Relaxed structures: Be2PN3

In Be2PN3, every P atom was replaced by As or Sb. Each began in the structure of Be2PN3, and the atoms and the lattice relaxed within its symmetry.

Be2PN3 (Cmc21), relaxed in HSE06 (VASP):
{"group": "Cmc2_1", "cell": {"a": 8.403, "b": 4.857, "c": 4.545}, "sites": [["Be", "8b", 0.1713, 0.1614, 0.5001], ["N", "4a", 0, 0.3519, 0.6452], ["N", "8b", 0.1597, 0.1736, 0.1202], ["P", "4a", 0, 0.324, 0.0158]]}

Be2PN3 (Cmc21), relaxed in PBEsol (GPAW):
{"group": "Cmc2_1", "cell": {"a": 8.451, "b": 4.888, "c": 4.58}, "sites": [["Be", "8b", 0.1708, 0.1621, 0.5004], ["N", "4a", 0, 0.3498, 0.6432], ["N", "8b", 0.1605, 0.1728, 0.121], ["P", "4a", 0, 0.3233, 0.0157]]}

Be2AsN3 (Cmc21), relaxed in PBEsol (GPAW):
{"group": "Cmc2_1", "cell": {"a": 8.72, "b": 5.026, "c": 4.752}, "sites": [["As", "4a", 0, 0.3147, 0.9867], ["Be", "8b", 0.1734, 0.163, 0.4988], ["N", "4a", 0, 0.3297, 0.378], ["N", "8b", 0.171, 0.1606, 0.8681]]}

Be2AsN3 (Cmc21), held on the lattice of Be2PN3, relaxed in HSE06 (VASP):
{"group": "Cmc2_1", "cell": {"a": 8.403, "b": 4.857, "c": 4.545}, "sites": [["As", "4a", 0, 0.3124, 0.0121], ["Be", "8b", 0.1738, 0.1642, 0.5022], ["N", "4a", 0, 0.3297, 0.6178], ["N", "8b", 0.1724, 0.1576, 0.1336]]}

Be2AsN3 (Cmc21), held on the lattice of Be2PN3, relaxed in PBEsol (GPAW):
{"group": "Cmc2_1", "cell": {"a": 8.451, "b": 4.888, "c": 4.58}, "sites": [["As", "4a", 0, 0.3119, 0.0124], ["Be", "8b", 0.1734, 0.1646, 0.5022], ["N", "4a", 0, 0.3277, 0.6162], ["N", "8b", 0.1732, 0.1568, 0.1343]]}

Be2AsN3 (Cmc21), held on the lattice of Be2PN3, relaxed in r2SCAN (VASP):
{"group": "Cmc2_1", "cell": {"a": 8.432, "b": 4.873, "c": 4.561}, "sites": [["As", "4a", 0, 0.3126, 0.0125], ["Be", "8b", 0.1741, 0.1637, 0.502], ["N", "4a", 0, 0.329, 0.6179], ["N", "8b", 0.1726, 0.1578, 0.1336]]}
